Relaxed point defects in Sc2Ge2O7 (Fd-3m)

Each is one defect in a periodic cell, named by the atoms that it adds and removes. Nearby atoms may have rearranged, and its site needn't be the most stable one. Unless it was free, the lattice is the bulk crystal's, which may come from another functional.

Nb in place of one Sc atom (Ge16NbO56Sc15, charge -1, atomic moments summing to 0.9 μB), relaxed in HSE06:
88
Lattice="0 9.6072 0 -9.6072 0 0 0 0 9.6072" pbc="T T T"
Sc -2.366 7.233 0.018
O -1.212 3.61 0.787
O -5.996 8.394 0.787
O -5.579 1.191 1.201
O -1.619 1.23 1.222
O -3.608 3.199 1.202
O -8.417 4.028 1.202
O -6.408 5.998 1.201
O -3.603 6.003 1.2
O -0.791 6.011 1.191
O -8.378 7.989 1.221
O -3.598 8.815 1.193
O -8.311 1.297 1.326
O -6.003 3.604 1.612
O -1.204 8.403 1.586
Sc -0.055 2.378 2.341
Sc -7.231 9.553 2.345
Ge -2.408 0.001 2.402
Ge -4.814 2.398 2.403
Ge -7.209 4.793 2.403
Sc -2.413 4.805 2.411
Ge -9.606 7.199 2.402
Sc -4.799 7.201 2.405
O -3.601 1.203 3.196
O -8.404 6.007 3.195
O -1.2 0.791 3.595
O -5.987 1.613 3.622
O -7.994 3.62 3.622
O -4.01 3.606 3.598
O -1.212 3.613 3.608
O -6.003 5.598 3.6
O -1.209 6.412 3.586
O -8.815 8.407 3.595
O -5.993 8.395 3.608
O -3.194 8.397 3.586
O -8.408 1.197 4.044
O -3.602 6.003 4.004
Sc -4.803 0.001 4.8
Ge 0.001 0 4.802
Ge -7.211 2.396 4.795
Sc -2.395 2.398 4.805
Sc -9.606 4.804 4.798
Ge -4.803 4.804 4.802
Sc -7.203 7.206 4.802
Ge -2.397 7.209 4.809
O -6.004 3.603 5.598
O -1.196 8.408 5.558
O -6.412 1.21 6.017
O -3.613 1.212 5.995
O -0.793 1.201 6.006
O -8.397 3.195 6.017
O -3.605 4.008 6.003
O -8.395 5.993 5.994
O -5.599 6.003 6.003
O -1.612 5.987 5.982
O -3.619 7.995 5.982
O -8.407 8.814 6.008
O -1.204 3.599 6.409
O -6.007 8.404 6.409
Ge -7.2 -0.001 7.201
Sc -4.809 2.409 7.194
Ge -0.001 2.406 7.201
Sc -7.202 4.798 7.197
Ge -2.398 4.814 7.199
Ge -4.792 7.209 7.199
Sc -2.382 0.051 7.264
Sc -9.554 7.231 7.256
O -8.404 1.203 8.018
O -3.606 6.001 7.992
O -1.296 8.309 8.276
O -6.01 0.791 8.41
O -1.23 1.618 8.381
O -8.816 3.597 8.409
O -6.003 3.604 8.403
O -3.198 3.609 8.402
O -1.191 5.578 8.402
O -5.998 6.41 8.402
O -7.988 8.377 8.38
O -4.029 8.418 8.4
O -3.611 1.212 8.815
O -8.394 5.996 8.814
Ge -4.803 0 9.606
Nb -0.001 0 9.605
Sc -7.232 2.37 9.59
Ge -2.413 2.412 9.605
Sc -4.803 4.806 9.601
Ge 0.001 4.804 9.605
Ge -7.196 7.194 9.605

Nb in place of one Sc atom (Ge16NbO56Sc15, charge -2), loosely relaxed in HSE06:
88
Lattice="0 9.6072 0 -9.6072 0 0 0 0 9.6072" pbc="T T T"
Ge -4.808 0.002 0.001
Nb -9.573 0.056 0.049
Sc -4.822 4.804 0.002
Sc -2.338 7.292 0.081
O -1.225 3.618 0.783
O -6.003 8.394 0.787
O -5.553 1.19 1.196
O -1.653 1.23 1.225
O -3.609 3.205 1.206
O -8.424 4.058 1.183
O -6.416 6.008 1.205
O -3.617 6.005 1.207
O -0.804 6.018 1.194
O -8.391 7.97 1.226
O -3.602 8.814 1.203
O -8.206 1.402 1.403
O -5.982 3.635 1.623
O -1.227 8.393 1.637
Sc -0.095 2.312 2.307
Sc -7.301 9.523 2.322
Ge -2.424 0.002 2.418
Ge -4.831 2.399 2.397
Ge -7.221 4.783 2.394
Sc -2.421 4.795 2.4
Sc -4.823 7.195 2.408
Ge -0.011 7.192 2.414
O -3.607 1.212 3.204
O -8.417 5.999 3.198
O -1.218 0.786 3.61
O -5.982 1.624 3.633
O -7.996 3.625 3.624
O -4.014 3.607 3.601
O -1.223 3.609 3.606
O -6.018 5.602 3.602
O -1.223 6.406 3.594
O -8.829 8.388 3.613
O -6.006 8.395 3.613
O -3.211 8.403 3.604
O -3.62 6.008 4.006
O -8.418 1.183 4.057
Sc -4.817 0.006 4.8
Ge -7.219 2.396 4.784
Sc -2.419 2.408 4.797
Ge -4.816 4.805 4.801
Sc -0.002 4.795 4.79
Sc -7.212 7.202 4.801
Ge -2.41 7.207 4.818
Ge -0.009 9.604 4.808
O -6.019 3.607 5.599
O -1.202 8.406 5.569
O -6.414 1.209 6.008
O -3.616 1.21 6
O -0.804 1.199 6.011
O -8.417 3.201 5.997
O -3.619 4.008 6.003
O -8.41 5.999 5.996
O -5.611 6.006 6.003
O -1.63 5.982 5.978
O -3.629 7.991 5.986
O -8.411 8.809 6.011
O -1.225 3.598 6.401
O -6.012 8.401 6.407
Sc -4.814 2.412 7.2
Ge -0.014 2.417 7.188
Sc -7.209 4.804 7.197
Ge -2.411 4.822 7.204
Ge -4.793 7.208 7.206
Ge -7.2 9.606 7.193
Sc -2.341 0.075 7.279
Sc -9.547 7.274 7.273
O -8.394 1.227 7.961
O -3.634 5.983 7.986
O -1.321 8.293 8.291
O -6.009 0.787 8.398
O -1.23 1.637 8.387
O -8.832 3.613 8.387
O -6.009 3.612 8.393
O -3.213 3.603 8.396
O -1.202 5.571 8.401
O -6.014 6.408 8.399
O -7.983 8.392 8.389
O -4.044 8.413 8.412
O -3.608 1.207 8.81
O -8.411 6.012 8.807
Sc -7.315 2.315 9.511
Ge -2.425 2.42 9.603
Ge -0.01 4.811 9.601
Ge -7.202 7.197 9.605
